Relaxed point defects in Ge2SiN4 (R-3)

Each is one defect in a periodic cell, named by the atoms that it adds and removes. Nearby atoms may have rearranged, and its site needn't be the most stable one. Unless it was free, the lattice is the bulk crystal's, which may come from another functional.

Si in place of one N atom (Ge24N47Si13, charge +2, atomic moments summing to 0.7 μB), loosely relaxed in r2SCAN:
84
Lattice="6.8386 3.9483 -6.0376 -6.8386 3.9483 -6.0376 0 7.8965 6.0376" pbc="T T T"
N -2.21 6.53 -9.824
N 2.068 6.835 -9.803
Si 0.559 8.56 -9.754
Ge -1.078 10.437 -8.429
Ge -1.702 5.635 -8.306
Ge 2.895 7.464 -8.238
Ge 1.09 5.337 -6.783
Ge -2.821 8.202 -6.826
Ge 1.608 10.171 -6.823
N -2.146 6.46 -6.703
N 2.191 6.838 -6.692
N -0.195 10.423 -6.736
Ge -4.011 3.588 -5.338
N -2.252 3.997 -5.261
Si -1.643 5.597 -5.315
Si 2.767 7.665 -5.275
N 4.468 7.864 -5.346
N -2.167 9.079 -5.332
N 2.144 9.282 -5.302
Si -1.148 10.481 -5.319
N -2.232 11.81 -5.288
Ge -1.633 13.542 -5.301
N 4.483 5.008 -5.205
N 0.053 5.456 -5.238
Ge 5.695 6.443 -5.174
N 0.207 13.335 -5.221
N -4.866 5.322 -5.087
N -0.244 10.406 -3.851
N 2.299 3.97 -3.754
Si 4.004 4.203 -3.776
Ge 1.174 5.405 -3.765
Si -4.192 6.261 -3.782
N -2.368 6.384 -3.837
N 2.229 6.899 -3.844
N -4.49 7.895 -3.787
Ge -2.707 8.377 -3.774
Ge 1.583 10.171 -3.777
N 2.2 11.916 -3.793
Si 1.106 13.224 -3.772
N -0.216 2.426 -3.684
N 4.786 10.439 -3.692
N -4.544 10.747 -3.7
N 4.504 5.047 -2.357
N -4.791 5.299 -2.449
Si -1.167 2.48 -2.255
N -2.181 3.886 -2.29
Ge 2.786 7.659 -2.263
N 4.591 7.964 -2.264
Si 5.224 9.555 -2.268
Ge -1.143 10.48 -2.252
Si -4.08 11.604 -2.271
N 0.148 13.306 -2.338
N 0.219 5.48 -2.195
Ge -1.59 5.61 -2.219
N -2.157 8.932 -2.157
N 2.016 9.347 -2.19
N -2.38 11.829 -2.236
N 4.821 10.441 -0.851
N -4.626 10.794 -0.85
N -0.269 2.372 -0.82
N 2.249 6.722 -0.756
N -4.483 7.9 -0.829
Si -2.783 8.141 -0.755
Ge -5.7 9.282 -0.768
Si 1.596 10.184 -0.75
Ge 1.539 2.278 -0.728
N 2.19 3.994 -0.705
Si 1.163 5.386 -0.744
N -2.161 6.53 -0.748
N -0.11 10.465 -0.736
N 2.216 11.786 -0.746
Ge 4.026 12.106 -0.742
N 0.182 5.382 0.677
N -2.345 9.007 0.675
N 2.045 9.322 0.68
Ge -1.669 5.598 0.775
Ge 2.788 7.626 0.751
Ge -1.133 10.413 0.772
Ge 1.131 5.353 2.245
Ge -2.816 8.168 2.26
Ge 1.631 10.162 2.272
N 0.102 5.326 3.752
N -2.397 9.148 3.771
N 2.122 9.258 3.809

Si in place of one N atom (Ge24N47Si13, charge +4, atomic moments summing to 0.6 μB), loosely relaxed in r2SCAN:
84
Lattice="6.8386 3.9483 -6.0376 -6.8386 3.9483 -6.0376 0 7.8965 6.0376" pbc="T T T"
N -1.974 6.649 -9.818
N 2.084 6.843 -9.811
Si 0.316 6.898 -9.789
Ge -1.102 10.524 -8.503
Ge -1.889 5.623 -8.254
Ge 2.831 7.608 -8.278
Ge 1.109 5.377 -6.807
Ge -2.771 8.258 -6.812
Ge 1.646 10.219 -6.845
N -0.183 10.527 -6.816
N -2.086 6.523 -6.694
N 2.238 6.816 -6.738
N 2.056 9.195 -5.351
Si -1.154 10.52 -5.397
Ge -1.791 13.533 -5.358
Ge -4.07 3.722 -5.303
N -2.27 4.028 -5.286
N 0.064 5.464 -5.266
Si -1.647 5.621 -5.293
Si 2.778 7.623 -5.306
N 4.47 7.895 -5.32
N -2.056 9.074 -5.289
N -2.278 11.802 -5.274
N 4.582 5.023 -5.205
N -4.772 5.437 -5.19
Ge 5.691 6.513 -5.143
N 0.15 13.431 -5.095
N -0.141 10.739 -3.867
N 2.353 3.995 -3.782
Si 4.035 4.286 -3.775
Ge 1.168 5.406 -3.772
Si -4.314 6.251 -3.778
N -2.375 6.398 -3.837
N 2.275 6.871 -3.849
N -4.497 7.925 -3.764
Ge -2.703 8.319 -3.773
Ge 1.736 9.997 -3.778
N 2.238 11.767 -3.793
Si 0.693 12.351 -3.793
N -0.198 2.488 -3.655
N 4.749 10.444 -3.699
N -4.625 10.803 -3.684
N 0.106 13.392 -2.465
N 4.613 5.071 -2.359
N -2.205 3.899 -2.278
N -4.694 5.406 -2.35
Si 5.219 9.591 -2.28
Si -4.137 11.625 -2.26
N -2.414 11.798 -2.261
Si -1.161 2.53 -2.211
N 0.215 5.49 -2.202
Ge -1.612 5.623 -2.229
Ge 2.789 7.615 -2.247
N 4.575 8.004 -2.246
N -2.117 8.926 -2.177
N 1.939 9.26 -2.15
Ge -1.165 10.473 -2.215
N 4.793 10.475 -0.864
N -0.232 2.461 -0.755
N -4.691 10.882 -0.82
N 2.219 11.815 -0.803
Ge 4.034 12.167 -0.754
Ge 1.6 2.341 -0.718
N 2.246 4.057 -0.741
Si 1.157 5.39 -0.748
N -2.159 6.555 -0.745
N 2.253 6.719 -0.734
N -4.475 7.971 -0.738
Si -2.754 8.169 -0.734
Ge -5.676 9.35 -0.746
Si 1.596 10.209 -0.746
N -0.107 10.53 -0.727
N 0.183 5.365 0.685
N -2.296 9.023 0.686
N 2.123 9.389 0.686
Ge -1.657 5.634 0.766
Ge 2.721 7.633 0.768
Ge -1.145 10.471 0.803
Ge 1.123 5.359 2.262
Ge -2.792 8.212 2.262
Ge 1.629 10.208 2.275
N 0.094 5.348 3.788
N -2.308 9.129 3.772
N 2.256 9.356 3.794

Si in place of one N atom (Ge24N47Si13, charge -2, atomic moments summing to 0.6 μB), loosely relaxed in r2SCAN:
84
Lattice="6.8386 3.9483 -6.0376 -6.8386 3.9483 -6.0376 0 7.8965 6.0376" pbc="T T T"
N -2.155 6.543 -9.787
Si 0.949 8.75 -8.381
Ge -1.627 5.625 -8.285
Ge 2.846 7.544 -8.283
Ge -1.015 10.44 -8.289
Ge 1.175 5.298 -6.793
Ge -2.804 8.207 -6.809
N -2.061 6.489 -6.708
Ge 1.52 10.169 -6.73
N 2.459 6.604 -6.645
N -0.233 10.823 -6.522
Ge 5.614 6.521 -5.365
N 4.435 7.911 -5.371
Ge -4.078 3.685 -5.275
N -2.261 4.019 -5.299
N -4.826 5.379 -5.294
N 0.112 5.373 -5.283
Si -1.602 5.605 -5.291
Si 2.754 7.633 -5.291
N -2.21 9.071 -5.283
Ge -1.599 13.527 -5.263
N 4.654 4.942 -5.197
N 2.052 9.204 -5.215
Si -1.221 10.507 -5.211
N -2.295 11.836 -5.153
N 0.24 13.447 -5.176
Si -5.363 6.281 -3.918
N -4.363 2.564 -3.831
N 2.345 3.963 -3.816
Si 4.057 4.208 -3.757
Ge 1.185 5.388 -3.778
N -2.02 6.435 -3.847
N 2.283 6.85 -3.834
N -4.544 7.814 -3.787
Ge -2.747 8.133 -3.777
N -0.284 10.373 -3.778
N 2.187 11.825 -3.761
Si 1.206 13.239 -3.777
N -0.201 2.464 -3.722
Ge 1.54 10.109 -3.728
N 4.745 10.394 -3.69
N -4.583 10.734 -3.678
Si -1.166 2.463 -2.305
N -2.156 3.845 -2.304
N 4.445 5.096 -2.347
Ge -1.585 5.577 -2.273
Ge 2.833 7.621 -2.258
N 4.616 7.955 -2.262
Si 5.238 9.545 -2.26
Si -4.079 11.586 -2.263
N 0.221 13.271 -2.344
N 0.252 5.464 -2.195
N -2.25 8.899 -2.18
N 1.963 9.255 -2.158
Ge -1.212 10.418 -2.221
N -2.372 11.835 -2.22
N -0.244 2.431 -0.886
Ge 1.582 2.274 -0.808
Si 1.182 5.398 -0.757
N -2.182 6.491 -0.787
Si -2.795 8.105 -0.762
Si 1.577 10.138 -0.755
N 4.795 10.378 -0.818
N -4.578 10.799 -0.83
N 2.261 11.71 -0.761
N 2.2 4.006 -0.747
N 2.301 6.704 -0.745
N -4.487 7.905 -0.715
Ge -5.679 9.301 -0.735
N -0.125 10.445 -0.74
Ge 4.066 12.075 -0.741
N 0.203 5.545 0.648
N -2.217 8.896 0.662
N 2.006 9.288 0.669
Ge -1.652 5.625 0.757
Ge 2.748 7.603 0.791
Ge -1.178 10.431 0.762
N -0.13 3.016 2.027
Ge 1.114 5.284 2.249
Ge -2.837 8.158 2.246
Ge 1.635 10.17 2.228
N 2.129 9.251 3.732
N 0.116 5.448 3.784
N -2.214 8.993 3.764

Si in place of one N atom (Ge24N47Si13, charge -4, atomic moments summing to 0.6 μB), loosely relaxed in r2SCAN:
84
Lattice="6.8386 3.9483 -6.0376 -6.8386 3.9483 -6.0376 0 7.8965 6.0376" pbc="T T T"
N -2.181 6.579 -9.8
Si 0.484 8.757 -8.642
Ge -1.64 5.646 -8.315
Ge 2.807 7.677 -8.347
Ge -1.13 10.456 -8.3
Ge 1.413 10.066 -6.91
Ge 1.19 5.35 -6.837
N -2.01 6.539 -6.75
Ge -2.867 8.214 -6.815
N 2.373 6.743 -6.713
N -0.333 10.769 -6.539
Ge -4.025 3.674 -5.336
N -2.217 4.045 -5.299
N 0.134 5.293 -5.343
N -4.578 5.43 -5.31
Si -1.552 5.655 -5.334
Si 2.781 7.655 -5.315
N 4.467 7.882 -5.33
N -2.344 9.143 -5.301
N 2.053 9.234 -5.317
Ge -1.628 13.553 -5.272
N 4.555 5.006 -5.182
Si -1.289 10.519 -5.224
N 0.212 13.414 -5.207
Ge 5.828 6.494 -5.102
N -2.346 11.868 -5.136
N -4.427 2.651 -3.862
N -1.714 6.626 -3.948
N 2.198 6.885 -3.875
N 2.289 3.969 -3.831
Si 3.99 4.251 -3.761
Ge 1.115 5.393 -3.775
N -4.569 7.822 -3.835
Ge -2.744 8.138 -3.8
Ge 1.51 10.136 -3.825
N -0.328 10.357 -3.805
N 2.165 11.856 -3.808
Si 1.194 13.276 -3.811
Si -4.888 6.115 -3.724
N 4.764 10.418 -3.701
N -4.647 10.787 -3.701
N -3.708 5.596 -2.569
N 0.21 13.277 -2.381
Si -1.156 2.4 -2.255
N -2.143 3.741 -2.262
N 4.257 5.165 -2.327
Ge -1.812 5.569 -2.336
Ge 2.733 7.641 -2.288
Si 5.201 9.558 -2.267
Si -4.093 11.604 -2.28
N 0.154 5.393 -2.216
N 4.508 8.004 -2.204
N -2.35 8.94 -2.185
N 1.936 9.319 -2.223
Ge -1.234 10.4 -2.229
N -2.38 11.84 -2.22
N -0.24 2.269 -0.851
N -4.626 10.79 -0.869
Ge 1.561 2.256 -0.763
N 2.154 3.993 -0.757
Si 1.101 5.359 -0.797
N 2.143 6.752 -0.768
N -4.531 7.829 -0.766
Si -2.829 8.084 -0.761
Ge -5.695 9.241 -0.762
Si 1.563 10.179 -0.796
N -0.146 10.397 -0.753
N 4.817 10.419 -0.826
N 2.25 11.746 -0.808
N -1.973 6.608 -0.743
Ge 4.061 12.112 -0.716
N 2.018 9.337 0.634
N 0.184 5.389 0.669
Ge -1.665 5.605 0.742
Ge 2.7 7.627 0.747
N -2.328 8.971 0.654
Ge -1.173 10.431 0.774
Ge 1.135 5.303 2.234
Ge -2.851 8.157 2.237
Ge 1.62 10.172 2.23
N -0.214 10.246 2.322
N 0.083 5.35 3.748
N 2.166 9.278 3.739
N -2.255 8.969 3.76

Ge in place of one N atom (Ge25N47Si12, charge +1), relaxed in r2SCAN:
84
Lattice="6.8386 3.9483 -6.0376 -6.8386 3.9483 -6.0376 0 7.8965 6.0376" pbc="T T T"
N -2.204 6.554 -9.834
N 2.237 6.701 -9.803
Ge 0.069 8.891 -9.838
Ge -1.687 5.648 -8.318
Ge 2.824 7.531 -8.267
Ge -1.04 10.448 -8.316
Ge 1.092 5.342 -6.79
Ge -2.825 8.204 -6.832
Ge 1.664 10.178 -6.791
N -2.122 6.478 -6.717
N 2.193 6.836 -6.701
N -0.155 10.432 -6.661
Ge -4.077 3.634 -5.292
N -2.285 4.004 -5.288
N 4.353 5.021 -5.251
Si -1.656 5.593 -5.323
Ge 5.663 6.388 -5.3
Si 2.777 7.641 -5.279
N 4.483 7.843 -5.336
N -2.172 9.082 -5.331
N 2.167 9.264 -5.273
Si -1.14 10.476 -5.28
N -2.223 11.808 -5.27
Ge -1.613 13.541 -5.293
N 0.045 5.453 -5.247
N 0.223 13.336 -5.209
N -4.8 5.395 -5.133
N 2.26 3.96 -3.753
Si 3.952 4.212 -3.794
Ge 1.147 5.406 -3.764
Si -4.212 6.248 -3.756
N -2.352 6.382 -3.843
N 2.232 6.884 -3.841
N -4.48 7.896 -3.779
Ge -2.691 8.344 -3.775
Ge 1.584 10.146 -3.76
N -0.245 10.378 -3.822
N 2.197 11.878 -3.791
Si 1.15 13.239 -3.768
N -0.236 2.439 -3.713
N 4.785 10.411 -3.69
N -4.555 10.762 -3.689
N 4.469 5.065 -2.371
Si -1.19 2.463 -2.292
N -2.209 3.853 -2.291
N -4.602 5.384 -2.333
Ge 2.803 7.637 -2.261
N 4.611 7.951 -2.254
Si 5.239 9.546 -2.266
Si -4.082 11.615 -2.259
N 0.158 13.302 -2.349
N 0.203 5.496 -2.19
Ge -1.618 5.575 -2.22
N -2.162 8.93 -2.158
N 2.015 9.315 -2.176
Ge -1.157 10.481 -2.241
N -2.379 11.842 -2.248
N -0.256 2.39 -0.889
N -4.464 7.92 -0.797
Si -2.763 8.13 -0.752
Ge -5.678 9.296 -0.752
Si 1.573 10.164 -0.751
N 4.824 10.419 -0.847
N -4.628 10.818 -0.836
N 2.186 11.763 -0.779
Ge 3.993 12.069 -0.774
Ge 1.557 2.291 -0.737
N 2.19 4.01 -0.723
Si 1.158 5.392 -0.746
N -2.134 6.524 -0.74
N 2.256 6.721 -0.746
N -0.127 10.452 -0.732
N 0.194 5.374 0.686
N -2.298 8.963 0.673
N 2.04 9.316 0.679
Ge -1.657 5.582 0.778
Ge 2.794 7.626 0.762
Ge -1.172 10.425 0.762
Ge -2.82 8.15 2.248
Ge 1.149 5.346 2.254
Ge 1.599 10.153 2.264
N 0.116 5.312 3.763
N -2.334 9.068 3.761
N 2.128 9.27 3.795

Ge in place of one N atom (Ge25N47Si12, charge +3), loosely relaxed in r2SCAN:
84
Lattice="6.8386 3.9483 -6.0376 -6.8386 3.9483 -6.0376 0 7.8965 6.0376" pbc="T T T"
N -2.196 6.527 -9.822
N 2.105 6.805 -9.806
Ge 0.514 8.262 -9.773
Ge -1.197 10.507 -8.456
Ge -1.704 5.621 -8.303
Ge 2.913 7.473 -8.221
Ge 1.6 10.175 -6.85
Ge 1.094 5.343 -6.776
Ge -2.806 8.189 -6.824
N -0.222 10.426 -6.833
N -2.146 6.449 -6.705
N 2.213 6.827 -6.683
Ge -3.98 3.579 -5.361
Si -1.157 10.476 -5.358
N -2.234 3.994 -5.252
Si -1.642 5.597 -5.31
Si 2.731 7.684 -5.269
N 4.436 7.912 -5.309
N -2.153 9.062 -5.335
N 2.088 9.282 -5.317
N -2.24 11.803 -5.317
Ge -1.641 13.53 -5.303
N 4.554 4.99 -5.183
N 0.056 5.465 -5.237
N 0.211 13.374 -5.214
N -4.848 5.295 -5.12
Ge 5.611 6.509 -5.137
N -0.247 10.445 -3.885
N 2.308 3.974 -3.756
Si 4.003 4.189 -3.774
Ge 1.168 5.402 -3.763
Si -4.226 6.227 -3.787
N -2.384 6.372 -3.837
N 2.232 6.893 -3.841
N -4.505 7.872 -3.792
Ge -2.718 8.352 -3.78
Ge 1.574 10.182 -3.788
N 2.218 11.91 -3.785
Si 1.119 13.196 -3.772
N -0.208 2.446 -3.651
N 4.801 10.465 -3.691
N -4.553 10.743 -3.706
N 4.569 5.019 -2.368
N -4.785 5.28 -2.429
N -2.168 3.894 -2.254
Ge 2.723 7.682 -2.26
N 4.53 8.009 -2.267
Si 5.219 9.583 -2.269
Ge -1.147 10.472 -2.269
Si -4.085 11.6 -2.279
N 0.16 13.357 -2.342
Si -1.152 2.497 -2.208
N 0.218 5.478 -2.195
Ge -1.59 5.623 -2.22
N -2.157 8.927 -2.17
N 1.983 9.365 -2.194
N -2.383 11.822 -2.249
N -4.619 10.782 -0.861
N 2.24 6.721 -0.757
N -4.49 7.903 -0.821
Si -2.786 8.153 -0.755
Ge -5.703 9.285 -0.774
N 4.828 10.451 -0.844
Ge 1.554 2.274 -0.715
N -0.27 2.416 -0.724
N 2.205 3.994 -0.723
Si 1.163 5.376 -0.747
N -2.163 6.543 -0.749
Si 1.591 10.201 -0.746
N -0.112 10.491 -0.742
N 2.229 11.799 -0.729
Ge 4.04 12.113 -0.737
N 0.178 5.348 0.677
Ge 2.775 7.628 0.748
N -2.339 9.02 0.677
N 2.041 9.329 0.68
Ge -1.659 5.638 0.774
Ge -1.117 10.418 0.786
Ge 1.132 5.344 2.244
Ge -2.799 8.19 2.267
Ge 1.632 10.163 2.278
N 0.088 5.293 3.748
N -2.368 9.152 3.789
N 2.105 9.251 3.814

Ge in place of one N atom (Ge25N47Si12, charge +5), loosely relaxed in r2SCAN:
84
Lattice="6.8386 3.9483 -6.0376 -6.8386 3.9483 -6.0376 0 7.8965 6.0376" pbc="T T T"
N -2.096 6.594 -9.838
N 1.882 7.078 -9.822
Si 1.077 8.891 -9.813
N -0.165 10.062 -9.829
Ge -1.671 5.685 -8.311
Ge -1.21 10.419 -8.305
Ge 2.911 7.551 -8.227
Ge 1.123 5.352 -6.81
Ge -2.82 8.171 -6.784
Ge 1.646 10.206 -6.84
N -0.17 10.467 -6.778
N -2.105 6.465 -6.695
N 2.192 6.877 -6.712
Ge -3.962 3.673 -5.384
Si -1.162 10.522 -5.384
N 0.117 5.428 -5.268
Si -1.568 5.598 -5.322
Ge 5.591 6.415 -5.316
Si 2.746 7.681 -5.281
N 4.469 7.863 -5.294
N -2.157 9.1 -5.342
N 2.18 9.33 -5.312
N -2.196 11.854 -5.287
N 0.221 13.313 -5.264
Ge -1.606 13.593 -5.327
N -2.211 4.013 -5.226
N 4.473 4.989 -5.236
N -4.785 5.388 -5.156
N 2.185 6.932 -3.855
N -0.299 10.116 -3.856
Si 4.019 4.206 -3.781
Ge 1.196 5.391 -3.773
N -2.047 6.519 -3.849
Ge -4.17 7 -3.788
Ge -1.556 8.366 -3.811
Ge 1.62 10.204 -3.783
N 2.173 11.979 -3.849
Si 1.079 13.306 -3.797
N 2.327 3.97 -3.723
N 4.784 10.46 -3.714
N -4.541 10.839 -3.716
N -4.735 5.373 -2.423
N 0.157 13.274 -2.356
Si -1.166 2.485 -2.282
N -2.161 3.904 -2.31
N 4.508 5.011 -2.325
Ge 2.753 7.677 -2.282
N 4.578 7.967 -2.318
Si 5.182 9.57 -2.28
Si -4.054 11.663 -2.266
N -2.364 11.883 -2.265
N 0.276 5.448 -2.178
Ge -1.529 5.608 -2.232
N -2.095 8.946 -2.193
N 2.041 9.38 -2.203
Ge -1.155 10.551 -2.186
N -4.462 7.934 -0.994
N 4.808 10.455 -0.873
N -4.591 10.825 -0.868
N -0.267 2.386 -0.826
N -2.169 6.53 -0.789
N 2.293 6.736 -0.757
Si -2.753 8.152 -0.814
Ge -5.658 9.32 -0.792
Si 1.614 10.21 -0.757
N 2.226 11.802 -0.786
Ge 4.012 12.112 -0.788
Ge 1.551 2.298 -0.744
Si 1.201 5.408 -0.732
N -0.088 10.485 -0.72
N 2.201 4.004 -0.547
N -2.368 9.028 0.636
N 0.153 5.45 0.658
Ge -1.724 5.619 0.742
Ge 2.831 7.678 0.718
N 2.085 9.356 0.665
Ge -1.12 10.406 0.778
Ge 0.894 5.809 2.237
Ge -2.824 8.195 2.224
Ge 1.642 10.176 2.255
N -0.199 10.292 2.35
N -2.425 9.181 3.736
N 0.082 5.379 3.755
N 2.157 9.309 3.8

Ge in place of one N atom (Ge25N47Si12, charge -1), loosely relaxed in r2SCAN:
84
Lattice="6.8386 3.9483 -6.0376 -6.8386 3.9483 -6.0376 0 7.8965 6.0376" pbc="T T T"
N -2.134 6.551 -9.788
Ge 0.971 8.601 -8.385
Ge -1.614 5.626 -8.287
Ge 2.92 7.432 -8.273
Ge -1.162 10.549 -8.295
Ge 1.173 5.295 -6.785
Ge -2.777 8.206 -6.808
Ge 1.546 10.15 -6.771
N -2.05 6.49 -6.711
N -0.287 10.674 -6.651
N 2.497 6.569 -6.619
Ge -4.079 3.698 -5.274
N -2.267 4.032 -5.294
N -4.857 5.385 -5.274
N 0.114 5.377 -5.276
Si -1.599 5.613 -5.287
Ge 5.616 6.521 -5.33
Si 2.762 7.635 -5.283
N 4.445 7.92 -5.335
N -2.241 9.077 -5.278
Si -1.237 10.493 -5.255
Ge -1.597 13.54 -5.27
N 4.66 4.952 -5.198
N 2.039 9.204 -5.231
N -2.287 11.841 -5.201
N 0.239 13.387 -5.189
N -4.352 2.542 -3.853
Si -5.351 6.257 -3.864
N 6.649 6.809 -3.856
N 2.373 3.98 -3.79
Si 4.085 4.216 -3.762
Ge 1.189 5.387 -3.773
N -2.027 6.445 -3.847
N 2.282 6.855 -3.829
N -4.581 7.814 -3.791
Ge -2.775 8.132 -3.778
N -0.285 10.399 -3.83
N 2.203 11.82 -3.756
Si 1.21 13.218 -3.787
N -0.188 2.485 -3.717
Ge 1.536 10.118 -3.745
N 4.775 10.435 -3.696
N -4.587 10.757 -3.68
Si -1.134 2.48 -2.284
N -2.136 3.858 -2.29
N 4.553 5.092 -2.347
Ge -1.581 5.599 -2.272
Ge 2.755 7.656 -2.253
N 4.537 8.03 -2.258
Si 5.232 9.597 -2.26
Ge -1.211 10.419 -2.252
Si -4.072 11.603 -2.264
N 0.235 13.284 -2.347
N 0.253 5.457 -2.192
N -2.269 8.911 -2.19
N 1.914 9.278 -2.163
N -2.366 11.841 -2.241
Ge 1.603 2.284 -0.8
N -0.226 2.473 -0.844
N 2.232 4.013 -0.771
Si 1.187 5.383 -0.755
N -2.171 6.507 -0.781
Si -2.799 8.117 -0.761
Si 1.559 10.156 -0.753
N 4.815 10.419 -0.815
N -0.14 10.462 -0.753
N -4.581 10.817 -0.834
N 2.259 11.715 -0.755
N 2.277 6.716 -0.743
N -4.5 7.904 -0.717
Ge -5.669 9.322 -0.743
Ge 4.057 12.102 -0.738
N 0.202 5.458 0.657
N -2.22 8.918 0.654
N 2.008 9.304 0.666
Ge -1.647 5.639 0.76
Ge 2.749 7.62 0.784
Ge -1.176 10.448 0.762
Ge -2.827 8.186 2.243
Ge 1.651 10.186 2.231
Ge 1.125 5.321 2.259
N 2.134 9.263 3.736
N 0.104 5.413 3.786
N -2.211 9.026 3.77

Ge in place of one N atom (Ge25N47Si12, charge -3), loosely relaxed in r2SCAN:
84
Lattice="6.8386 3.9483 -6.0376 -6.8386 3.9483 -6.0376 0 7.8965 6.0376" pbc="T T T"
N -2.183 6.595 -9.8
N 2.323 6.685 -9.833
Ge 0.334 8.832 -8.773
Ge -1.668 5.649 -8.31
Ge 3.025 7.544 -8.325
Ge -1.197 10.477 -8.218
Ge 1.399 10.045 -6.93
Ge 1.164 5.355 -6.849
N 2.299 6.812 -6.767
Ge -2.882 8.208 -6.799
N -2.02 6.54 -6.74
N -0.345 10.772 -6.525
N 4.435 7.904 -5.415
Ge -4.023 3.673 -5.323
N -2.209 4.026 -5.271
N 0.127 5.32 -5.343
N -4.532 5.439 -5.303
Si -1.569 5.648 -5.325
Si 2.751 7.688 -5.337
N -2.338 9.145 -5.296
N 2.024 9.253 -5.32
Ge -1.628 13.563 -5.269
N 4.516 5.02 -5.194
Si -1.294 10.526 -5.201
N 0.213 13.419 -5.202
Ge 5.785 6.511 -5.139
N -2.345 11.876 -5.137
N -1.773 6.599 -3.926
N 2.2 6.891 -3.9
N 2.277 3.973 -3.821
Si 3.974 4.262 -3.763
Ge 1.113 5.401 -3.78
N -4.54 7.811 -3.807
Ge -2.726 8.16 -3.792
Ge 1.504 10.159 -3.825
N -0.33 10.361 -3.791
N 2.16 11.883 -3.808
Si 1.168 13.287 -3.79
Si -4.842 6.112 -3.721
N 4.773 10.424 -3.711
N -4.647 10.781 -3.697
N -3.761 5.442 -2.526
N 0.178 13.265 -2.376
Si -1.085 2.331 -2.259
N -2.002 3.724 -2.275
N 4.235 5.166 -2.311
Ge -1.792 5.575 -2.324
Ge 2.719 7.649 -2.307
N 4.515 8.005 -2.275
Si 5.217 9.566 -2.28
Si -4.094 11.595 -2.269
N 0.165 5.429 -2.217
N -2.352 8.954 -2.177
N 1.965 9.34 -2.23
Ge -1.231 10.411 -2.215
N -2.385 11.838 -2.205
N -0.217 2.17 -0.836
Ge 1.583 2.248 -0.753
Si 1.107 5.373 -0.797
N -1.984 6.62 -0.754
N 2.157 6.761 -0.775
N -4.541 7.813 -0.781
Si -2.846 8.095 -0.762
Ge -5.698 9.23 -0.757
Si 1.571 10.185 -0.794
N 4.82 10.414 -0.837
N -4.634 10.787 -0.85
N 2.239 11.762 -0.808
N 2.141 3.994 -0.74
N -0.139 10.382 -0.745
Ge 4.053 12.098 -0.719
N 2.052 9.349 0.628
N 0.186 5.392 0.668
Ge -1.663 5.613 0.729
N -2.37 8.99 0.659
Ge 2.701 7.63 0.751
Ge -1.163 10.409 0.779
Ge 1.145 5.29 2.234
Ge -2.855 8.149 2.236
Ge 1.648 10.163 2.23
N -0.186 10.163 2.309
N 0.088 5.327 3.744
N 2.19 9.28 3.746
N -2.3 8.999 3.76

Ge in place of one N atom (Ge25N47Si12, charge +2, atomic moments summing to 0.7 μB), loosely relaxed in r2SCAN:
84
Lattice="6.8386 3.9483 -6.0376 -6.8386 3.9483 -6.0376 0 7.8965 6.0376" pbc="T T T"
N -2.191 6.542 -9.825
N 2.181 6.741 -9.81
Ge 0.225 8.696 -9.795
Ge -1.113 10.46 -8.357
Ge -1.69 5.632 -8.308
Ge 2.839 7.51 -8.263
Ge 1.095 5.342 -6.786
Ge -2.819 8.191 -6.816
Ge 1.636 10.182 -6.814
N -2.134 6.461 -6.709
N 2.209 6.831 -6.696
N -0.185 10.421 -6.722
Ge -4.047 3.611 -5.315
N -2.27 3.997 -5.275
Si -1.651 5.588 -5.317
Si 2.759 7.659 -5.276
N 4.469 7.869 -5.317
N -2.166 9.073 -5.327
N 2.14 9.273 -5.295
Si -1.147 10.474 -5.304
N -2.231 11.803 -5.288
Ge -1.621 13.532 -5.296
N 4.48 4.994 -5.21
N 0.049 5.458 -5.243
Ge 5.658 6.45 -5.243
N 0.217 13.336 -5.214
N -4.828 5.36 -5.135
N 2.284 3.968 -3.758
Si 3.977 4.196 -3.778
Ge 1.156 5.404 -3.767
Si -4.216 6.249 -3.782
N -2.371 6.375 -3.838
N 2.237 6.884 -3.844
N -4.488 7.893 -3.788
Ge -2.7 8.35 -3.77
Ge 1.583 10.164 -3.772
N -0.244 10.397 -3.844
N 2.205 11.894 -3.787
Si 1.139 13.231 -3.771
N -0.226 2.453 -3.688
N 4.789 10.43 -3.69
N -4.556 10.758 -3.697
N 4.513 5.035 -2.358
N -4.743 5.342 -2.403
Si -1.183 2.482 -2.264
N -2.209 3.873 -2.274
Ge 2.767 7.659 -2.263
N 4.58 7.967 -2.265
Si 5.233 9.557 -2.269
Si -4.082 11.609 -2.268
N 0.16 13.314 -2.343
N 0.209 5.488 -2.194
Ge -1.606 5.59 -2.221
N -2.154 8.927 -2.157
N 2.009 9.341 -2.184
Ge -1.148 10.477 -2.249
N -2.379 11.831 -2.249
N -0.261 2.403 -0.833
N 2.25 6.723 -0.753
N -4.475 7.915 -0.81
Si -2.772 8.137 -0.751
Ge -5.689 9.294 -0.761
N 4.826 10.424 -0.846
N -4.627 10.806 -0.847
Ge 4.025 12.084 -0.756
Ge 1.559 2.287 -0.738
N 2.195 4.006 -0.726
Si 1.16 5.388 -0.748
N -2.161 6.521 -0.748
Si 1.587 10.184 -0.748
N -0.115 10.473 -0.735
N 2.216 11.783 -0.744
N 0.187 5.365 0.68
N -2.304 8.976 0.676
N 2.043 9.322 0.679
Ge -1.658 5.608 0.776
Ge 2.786 7.627 0.756
Ge -1.15 10.421 0.77
Ge 1.142 5.349 2.249
Ge -2.813 8.165 2.258
Ge 1.611 10.158 2.266
N 0.106 5.299 3.755
N -2.34 9.096 3.774
N 2.122 9.265 3.797
